Relaxed structures: amorphous Nb55Ba45 oxide

A learned potential made each cell by melting and quenching, and DFT then relaxed it at 0 K.

A cell of the glass, with its volume free (Ba16Nb20O66), relaxed in r2SCAN+rVV10:
102
Lattice="11.969 0 0 0 11.969 0 0 0 11.969" pbc="T T T"
Ba 7.129 11.022 0.015
Ba 0.606 9.422 0.236
Ba 2.944 5.072 0.425
O 6.937 8.344 0.482
O 0.827 6.735 0.643
Nb 6.522 2.803 0.729
Nb 8.754 7.622 0.701
Nb 3.339 1.494 0.785
O 4.56 2.968 1.095
Nb 5.077 8.227 1.141
O 2.064 11.639 1.053
O 1.67 2.288 1.294
O 6.951 1.225 1.39
O 3.128 8.897 1.509
O 9.061 9.472 1.531
Nb 0.177 1.048 1.759
O 5.298 10.27 1.949
O 11.257 11.184 1.984
O 8.905 6.576 2.148
Nb 3.451 10.725 2.057
O 4.093 0.666 2.321
O 10.937 2.187 2.35
O 6.918 3.764 2.431
O 5.316 7.327 2.667
Ba 10.629 4.76 2.911
Nb 9.856 10.33 3.046
O 3.337 5.172 3.122
O 0.995 0.588 3.486
O 8.549 11.429 3.607
O 2.864 10.52 3.784
Ba 6.12 0.017 4.01
O 9.857 8.695 4.024
Ba 2.936 7.713 4.052
O 0.614 9.014 4.129
Nb 7.012 3.719 4.306
O 4.963 2.688 4.393
Nb 3.851 4.204 4.547
Ba 7.434 7.442 4.52
Nb 0.896 10.9 4.456
O 8.462 4.821 4.6
O 5.349 9.162 4.673
O 10.975 11.011 4.721
O 2.201 3.246 4.917
O 11.857 6.316 4.934
O 5.734 5.035 5.036
O 7.594 2.154 5.068
O 11.009 3.24 5.431
Nb 11.16 7.948 5.39
Ba 9.766 0.93 5.834
O 1.539 11.311 6.072
Nb 0.725 3.432 6.151
O 3.525 5.172 6.217
O 9.608 7.392 6.329
Ba 3.454 1.083 6.352
Nb 5.005 9.256 6.445
O 3.259 8.634 6.512
O 5.229 11.187 6.595
O 5.711 7.256 6.811
O 11.944 8.627 6.941
O 7.076 9.395 6.962
Ba 9.665 4.981 7.061
O 1.055 1.991 7.194
Nb 5.305 5.492 7.193
O 0.487 4.698 7.454
O 8.046 0.099 7.601
O 6.944 4.711 7.624
Ba 1.999 6.811 8.088
O 4.629 2.59 8.235
Nb 6.865 10.799 8.203
Ba 0.846 10.719 8.381
O 4.898 9.571 8.647
O 10.987 0.828 8.8
O 4.453 5.788 8.775
Ba 7.458 2.306 8.887
Ba 9.872 8.442 8.882
O 3.153 0.274 8.989
O 5.724 0.031 9.421
O 9.606 3.557 9.45
O 7.683 9.859 9.592
Ba 0.576 2.92 9.68
O 10.344 6.027 9.672
Nb 4.32 1.646 9.763
Ba 6.106 7.525 9.915
O 0.405 7.894 9.934
Nb 4.065 10.582 10.045
O 2.398 9.896 10.211
O 1.287 5.275 10.299
Nb 10.416 0.265 10.448
O 10.806 10.437 10.357
O 8.673 0.683 10.705
O 5.815 2.334 10.876
O 3.013 2.502 10.873
Nb 9.344 4.757 10.851
Nb 11.956 6.42 10.987
O 8.2 6.354 11.189
O 4.943 9.609 11.342
O 4.122 0.217 11.513
O 11.636 0.998 11.74
O 7.974 3.668 11.76
O 10.387 7.781 11.802
O 4.569 6.921 11.911
O 10.817 4.727 11.961

A cell of the glass, with its volume free (Ba16Nb20O66), relaxed in r2SCAN+rVV10:
102
Lattice="11.7974 0 0 0 11.7974 0 0 0 11.7974" pbc="T T T"
O 1.749 6.782 0.053
Ba 4.373 7.232 0.065
O 6.489 11.111 0.219
O 10.033 3.83 0.252
O 6.16 5.177 0.406
O 5.112 2.409 0.519
O 7.492 8.556 0.928
Ba 11.157 10.872 0.879
O 3.794 9.497 1.225
Nb 0.598 7.453 1.409
O 1.866 11.59 1.508
O 11.385 5.926 1.745
O 10.328 8.215 1.711
O 10.026 1.43 1.908
Nb 10.416 3.216 1.945
O 0.475 3.246 2.037
O 7.727 3.415 2.11
Nb 6.565 5.177 2.228
Ba 2.878 2.24 2.269
O 8.249 6.14 2.317
O 1.034 9.086 2.396
Nb 2.716 10.312 2.506
O 2.155 6.732 2.639
O 7.045 0.7 2.71
O 5.297 3.682 2.785
O 5.284 6.42 2.815
Ba 6.248 10.037 2.782
O 4.009 11.605 3.057
Nb 9.528 7.424 3.178
Nb 6.803 2.313 3.42
O 10.872 10.679 3.57
O 10.047 3.789 3.767
O 8.409 8.648 3.82
O 3.153 4.501 3.931
O 3.983 8.695 3.892
Nb 3.384 6.986 4.071
Ba 0.573 5.061 4.165
O 11.25 7.657 4.198
O 6.797 4.673 4.429
Nb 0.147 9.525 4.445
O 1.868 10.406 4.435
O 5.263 2.182 4.681
Ba 10.288 1.024 4.782
O 8.084 2.435 4.812
Nb 4.745 4.165 4.752
O 9.294 6.051 4.834
O 1.759 2.12 5.031
Nb 8.685 4.305 5.285
O 4.62 5.994 5.434
O 2.154 7.103 5.429
Ba 6.795 7.362 5.431
Ba 3.618 0.17 5.463
O 6.115 10.413 5.563
O 11.378 9.682 6.157
O 8.633 0.03 6.475
O 4.09 3.518 6.532
O 9.917 3.583 6.524
Nb 1.403 2.642 6.75
O 1.13 4.448 6.75
O 7.727 5.029 6.862
Nb 6.933 11.378 6.875
O 11.593 1.669 7.017
Ba 10.905 7.121 7.063
O 5.324 0.623 7.417
O 8.438 7.988 7.354
O 5.605 7.72 7.733
O 6.851 2.687 7.75
Ba 3.332 5.918 7.753
O 2.662 1.856 7.966
Nb 5.004 2.5 7.973
O 7.127 10.215 8.285
Nb 10.417 2.849 8.359
Ba 4.167 9.719 8.429
Ba 10.089 10.641 8.64
Nb 7.389 4.429 8.693
Nb 7.205 8.027 8.724
O 5.296 4.367 8.804
O 0.212 8.837 8.758
O 9.452 1.534 9.019
O 9.352 4.336 8.996
O 0.342 2.88 9.188
O 0.393 6.185 9.406
O 7.243 6.189 9.435
O 2.876 7.891 9.573
O 2.7 11.461 9.563
Nb 1.523 1.093 9.731
O 4.748 2.075 9.777
Nb 1.029 7.799 10.019
O 8.597 8.461 10.056
O 0.022 0.181 10.156
O 5.989 8.935 10.209
O 7.157 3.526 10.403
Nb 5.212 3.656 11.002
O 3.69 4.675 11.051
O 9.008 10.859 11.157
O 2.117 1.879 11.261
Ba 0.98 4.332 11.332
Nb 7.51 9.695 11.317
Ba 9.081 6.295 11.513
Ba 4.167 0.032 11.615
O 0.071 8.528 11.564
Ba 8.091 1.466 11.777

A cell of the glass, with its volume free (Ba17Nb20O67), relaxed in r2SCAN+rVV10:
104
Lattice="12.0457 0 0 0 12.0457 0 0 0 12.0457" pbc="T T T"
O 8.965 1.468 0.064
O 7.205 11.342 0.074
Nb 3.289 0.091 0.165
O 10.438 7.115 0.232
O 9.341 4.563 0.319
Nb 2.801 8.948 0.336
O 7.59 8.763 0.361
Nb 7.193 4.883 0.465
O 11.648 0.812 0.606
O 3.551 7.28 0.605
Nb 7.004 1.172 0.667
O 4.287 10.201 0.75
O 5.465 5.271 0.983
O 0.928 8.079 0.974
O 10.093 10.613 0.957
O 1.909 10.892 0.99
Nb 8.267 10.221 1.274
Nb 10.086 0.858 1.528
Ba 4.141 3.027 1.454
Nb 9.914 5.854 1.596
O 11.758 5.144 1.719
O 7.966 6.047 1.869
O 8.223 0.181 2.068
O 3.623 0.473 2.217
O 6.293 1.816 2.212
O 10.393 2.588 2.197
O 1.202 3.015 2.449
Ba 5.85 7.86 2.405
O 2.8 8.904 2.461
Ba 2.189 6.239 2.576
Ba 0.066 9.777 2.85
Nb 3.393 10.694 2.861
O 10.282 7.479 2.985
O 7.807 9.717 3.009
Nb 11.726 3.604 3.253
O 10.625 0.049 3.425
O 10.051 4.927 3.482
O 3.637 4.048 3.71
O 4.918 10.156 3.752
Ba 6.641 0.011 4.081
O 2.227 10.995 4.237
Nb 11.29 6.496 4.294
O 4.151 6.728 4.253
O 0.471 4.949 4.421
O 0.688 7.64 4.352
O 6.396 4.797 4.651
O 11.435 2.45 4.775
O 8.705 1.568 4.873
Ba 2.321 1.742 4.945
Nb 4.627 5.047 4.909
Nb 10.337 0.835 5.126
Ba 8.858 8.836 5.433
Ba 8.67 4.11 5.68
O 10.352 6.519 5.842
Ba 3.702 8.803 5.807
O 0.188 0.118 5.975
O 4.753 0.816 6.013
O 6.385 8.147 5.963
O 9.791 11.258 6.212
O 4.106 3.632 6.325
O 11.541 9.166 6.549
O 7.216 11.553 6.726
O 4.889 5.961 6.917
O 10.14 1.733 7.143
O 1.186 2.759 7.235
Nb 11.789 10.823 7.196
Nb 5.985 0.855 7.347
O 6.575 2.691 7.31
Nb 6.667 7.096 7.472
O 8.478 7.352 7.594
Nb 5.314 4.164 7.682
O 7.026 5.108 7.932
Ba 12.005 6.725 7.873
Nb 11.578 2.619 8.012
Nb 8.758 11.578 8.048
O 2.27 8.001 8.124
O 4.026 10.128 8.068
O 1.22 10.736 8.404
O 10.801 4.242 8.469
O 10.618 11.355 8.65
O 5.077 0.621 8.872
O 7.886 0.874 8.934
O 8.203 10.111 8.906
O 6.102 7.854 9.039
Ba 2.748 1.593 9.1
Nb 2.689 9.489 9.104
O 4.462 3.905 9.262
O 12.03 1.814 9.618
Ba 8.38 3.301 9.682
O 11.218 8.151 9.887
Ba 8.67 7.831 10.221
Ba 5.808 10.451 10.212
Ba 4.527 6.327 10.508
O 2.951 11.356 10.519
O 3.82 8.801 10.551
O 0.851 5.918 10.785
O 7.197 5.667 10.88
O 1.416 8.998 10.855
Ba 11.927 11.151 10.874
Nb 0.103 7.466 11.364
O 2.477 1.726 11.796
O 6.895 3.047 11.94
Ba 0.098 3.265 11.872
O 5.13 0.812 11.988

A cell of the glass, with its volume free (Ba16Nb20O66), relaxed in r2SCAN+rVV10:
102
Lattice="11.9159 0 0 0 11.9159 0 0 0 11.9159" pbc="T T T"
O 11.219 0.359 0.016
Nb 9.183 7.567 0.11
Ba 0.134 9.808 0.1
O 2.477 11.652 0.092
O 8.341 5.481 0.259
O 9.472 2.653 0.58
O 3.571 2.293 0.693
O 7.423 7.896 0.719
Nb 6.401 5.894 1.076
Nb 4.128 0.118 1.223
O 4.854 6.885 1.165
O 10.57 7.205 1.244
O 8.656 0.002 1.273
O 5.955 4.04 1.274
O 3.291 4.542 1.641
O 5.149 10.63 1.813
Ba 0.786 1.502 1.917
O 1.63 9.224 2.019
O 5.254 1.405 2.27
Ba 2.318 6.752 2.349
O 10.477 9.981 2.276
Nb 4.312 3.117 2.481
O 11.775 3.887 2.711
O 2.779 11.737 2.719
O 7.078 6.092 2.759
Nb 9.291 11.163 2.935
Ba 8.183 3.594 2.975
Ba 5.84 8.349 3.318
O 7.908 10.033 3.432
O 10.8 0.593 3.537
O 2.887 2.626 3.459
Nb 2.098 10.113 3.563
Ba 10.073 7.941 3.93
O 5.452 3.696 4.043
O 8.296 0.838 4.217
O 3.416 9.054 4.197
Nb 11.461 4.692 4.338
O 9.767 5.377 4.323
O 0.526 6.255 4.252
Ba 5.902 11.86 4.339
O 0.48 9.24 4.477
O 4.087 6.239 4.573
O 10.132 2.881 4.941
O 10.006 10.685 5.125
O 1.627 11.32 5.128
Nb 9.898 1.091 5.251
Nb 4.948 4.939 5.444
Ba 1.951 1.865 5.734
O 6.858 5.424 5.791
Nb 11.813 10.642 5.763
O 0.234 4.069 6.12
O 5.772 8.182 6.104
O 4.422 1.204 6.175
O 3.527 3.9 6.16
Ba 1.914 7.647 6.274
O 8.564 7.721 6.272
O 11.513 0.602 6.362
O 5.403 10.869 6.647
Nb 7.053 7.002 6.9
O 8.971 1.361 7.022
Ba 9.192 4 7.193
O 0.046 9.591 7.22
O 4.918 5.444 7.517
O 11.629 6.422 7.46
Nb 5.221 9.304 7.734
Nb 4.845 0.566 7.819
Nb 0.561 4.841 7.893
O 3.584 8.595 7.998
O 1.915 3.164 8.105
Nb 3.63 4.072 8.155
O 2.253 5.693 8.34
O 6.629 0.998 8.407
O 7.987 6 8.351
O 4.702 2.599 8.454
Ba 9.976 8.402 8.45
O 8.627 10.688 8.518
O 6.509 8.154 8.566
Nb 8.464 0.521 8.741
O 3.205 0.399 8.781
O 11.321 4.106 9.1
O 5.09 10.678 9.112
Ba 0.659 1.214 9.515
O 10.003 1.213 9.717
O 8.142 3.642 9.788
O 1.554 10.439 9.869
Nb 7.911 5.382 10.179
Ba 3.874 6.964 10.212
O 3.69 4.203 10.261
O 9.571 6.569 10.364
Nb 3.261 10.872 10.359
O 7.836 0.557 10.703
O 6.17 5.665 10.754
Ba 5.882 2.48 10.879
O 3.939 9.323 11.049
O 9.546 9.154 11.164
O 4.867 0.123 11.38
Ba 6.705 10.163 11.384
O 1.094 2.951 11.566
Nb 9.492 1.016 11.719
Nb 2.606 3.984 11.798
O 1.752 5.65 11.773
Ba 11.072 4.688 11.851

A cell of the glass, with its volume free (Ba16Nb20O66), relaxed in r2SCAN+rVV10:
102
Lattice="11.9038 0 0 0 11.9038 0 0 0 11.9038" pbc="T T T"
O 3.833 0.382 0.109
O 6.211 10.905 0.106
Nb 10.976 4.185 0.245
Nb 11.499 0.984 0.306
Nb 5.662 3.73 0.338
O 9.457 5.248 0.355
O 0.585 9.132 0.547
O 10.03 11.595 0.489
O 10.111 2.316 0.635
O 3.991 4.239 0.713
O 3.581 9.39 0.75
Nb 4.537 10.792 1.337
O 5.681 2.016 1.446
O 6.966 4.107 1.647
Ba 3.256 6.751 1.557
O 10.003 8.314 1.688
O 0.427 0.777 1.896
Ba 2.728 2.148 1.929
Nb 11.771 8.527 2.08
O 11.322 4.262 2.23
O 0.684 6.852 2.303
O 8.075 1.189 2.38
Ba 8.401 6.096 2.514
O 5.825 9.766 2.515
Ba 8.406 10.394 2.604
O 5.705 6.699 2.745
O 3.764 11.605 2.745
Nb 6.856 2.405 2.977
O 2.355 4.774 3.222
Nb 0.593 5.146 3.458
O 11.779 9.793 3.529
Ba 10.476 1.846 3.622
Nb 5.659 8.243 3.705
O 5.012 3.227 3.769
O 8.276 3.533 3.909
O 3.78 8.313 3.905
O 7.547 8.308 4.106
O 6.438 1.27 4.525
O 2.848 1.555 4.494
O 9.511 11.372 4.71
O 0.318 6.493 4.802
O 0.146 3.923 4.868
Ba 2.583 10.471 4.879
Nb 4.58 1.856 5.025
O 0.217 0.235 5.213
Nb 11.148 10.584 5.235
Ba 4.187 5.349 5.316
O 9.72 5.512 5.513
Nb 8.574 4.091 5.769
O 5.496 7.748 5.849
O 6.862 4.734 6
O 4.494 0.051 6.114
O 9.982 9.063 6.103
O 0.562 9.467 6.243
O 9.283 2.427 6.4
Nb 0.205 5.451 6.441
O 4.339 2.906 6.495
Ba 8.159 7.413 6.454
Ba 1.467 2.247 6.58
O 1.932 5.023 6.75
Ba 8.308 11.825 7.149
O 3.68 9.567 7.424
O 6.224 10.008 7.527
O 10.712 11.018 7.485
O 11.436 4.068 7.561
O 11.856 6.957 7.598
Nb 5.078 8.188 7.633
Nb 11.169 8.761 7.616
Nb 4.752 11.166 7.766
O 8.71 4.439 7.935
O 1.758 11.857 7.854
O 3.729 7.073 8.206
Ba 6.281 3.292 8.289
O 11.382 1.583 8.43
Nb 9.929 3.017 8.51
O 6.3 6.809 8.479
O 5.602 0.774 8.665
O 9.68 8.226 8.669
Nb 0.183 11.721 8.685
O 8.577 1.846 9.046
O 4.189 4.591 9.091
O 0.199 9.644 9.088
O 3.855 11.18 9.535
O 2.943 2.015 9.689
Ba 1.617 4.281 9.783
Nb 4.818 6.117 9.765
O 5.279 8.753 9.755
O 7.947 10.645 9.833
Ba 8.661 6.129 10.035
O 10.371 3.817 10.135
Ba 2.489 9.079 10.235
Nb 4.269 1.019 10.283
O 0.232 11.851 10.614
Nb 6.711 9.62 10.685
O 5.654 2.401 10.781
O 6.177 5.187 10.914
O 3.488 6.669 10.893
Ba 10.254 9.507 11.006
Ba 8.004 1.078 11.536
O 7.734 8.349 11.473
O 0.321 5.4 11.611
O 0.564 2.654 11.707

A cell of the glass, with its volume free (Ba17Nb20O67), relaxed in r2SCAN+rVV10:
104
Lattice="11.9442 0 0 0 11.9442 0 0 0 11.9442" pbc="T T T"
Ba 6.372 2.941 0.058
O 11.546 8.599 0.246
O 4.869 0.507 0.402
Nb 5.404 9.025 0.394
Nb 10.622 2.139 0.624
O 0.248 3.035 0.686
O 10.875 0.4 1.128
O 3.039 6.049 1.064
Ba 8.83 10.7 1.116
O 3.719 9.909 1.246
O 7.845 4.851 1.359
O 5.716 7.626 1.49
O 7.717 1.113 1.578
O 10.318 5.393 1.567
O 6.227 10.378 1.593
O 4.253 3.215 1.917
Nb 11.566 8.699 2.107
Nb 4.542 11.473 2.062
Ba 0.932 4.935 2.277
O 2.935 0.553 2.385
O 0.858 10.035 2.406
O 9.877 2.723 2.472
Ba 5.319 5.369 2.822
O 9.878 9.013 2.803
Nb 8.956 4.835 2.996
O 0.358 7.34 3.139
O 5.38 1.031 3.221
Nb 8.379 1.599 3.177
Nb 3.685 2.204 3.295
O 9.516 0.215 3.545
Ba 0.4 0.425 3.585
O 8.244 6.335 3.714
Ba 2.825 8.457 3.743
Ba 6.988 8.741 3.653
O 1.967 2.92 3.826
O 7.788 3.486 3.81
O 4.762 10.597 3.848
O 2.86 5.629 3.971
O 10.371 4.746 4.484
O 4.424 3.455 4.666
O 7.282 0.981 4.829
O 5.103 7.158 4.879
O 3.541 0.744 4.982
Nb 5.494 0.15 5.113
Nb 2.675 4.325 5.252
Ba 10.442 7.549 5.277
O 11.629 10.317 5.436
O 8.574 9.147 5.603
O 11.09 2.102 5.673
O 0.821 4.771 5.69
O 6.427 10.605 5.917
Nb 11.062 3.844 6.072
O 1.952 8.853 6.102
Ba 9.531 11.661 6.084
Ba 7.065 3.098 6.373
O 3.436 5.457 6.632
O 5.253 1.161 6.698
O 2.619 2.779 6.68
Nb 5.07 6.645 6.672
O 1.432 11.933 6.763
Nb 3.013 0.935 6.929
Nb 0.724 9.964 6.919
O 9.322 4.097 6.999
O 6.853 7.491 7.024
Nb 7.334 9.313 7.04
O 3.836 10.917 7.228
O 5.939 5.159 7.394
O 11.611 8.528 7.552
Ba 1.534 6.755 7.883
O 11.584 4.296 7.99
O 4.172 7.705 7.954
O 8.561 9.929 8.235
O 9.562 6.641 8.305
O 8.959 0.991 8.374
O 5.897 9.535 8.414
O 11.391 11.156 8.451
Nb 3.914 9.741 8.603
Ba 4.314 3.697 8.737
O 3.164 1.269 8.783
Nb 9.777 4.921 8.766
O 2.042 9.371 8.848
Nb 10.269 0.305 9.454
Ba 6.853 6.942 9.688
Ba 6.843 11.533 9.715
O 8.261 4.64 9.838
Ba 10.313 8.658 9.812
O 5.537 1.696 9.903
O 2.469 5.587 10.033
Ba 1.056 3.148 10.132
O 4.166 10.812 10.138
O 10.998 1.65 10.54
O 10.783 5.062 10.506
O 9.413 11.126 10.629
Nb 3.784 1.095 10.764
O 5.223 5.306 10.988
O 4.129 8.069 11.019
O 2.024 0.606 11.073
O 3.486 2.877 11.098
O 6.825 9.201 11.203
Nb 3.654 6.219 11.309
O 8.801 6.858 11.403
Ba 1.705 10.179 11.497
O 9.153 3.133 11.813
Nb 9.338 5.187 11.86
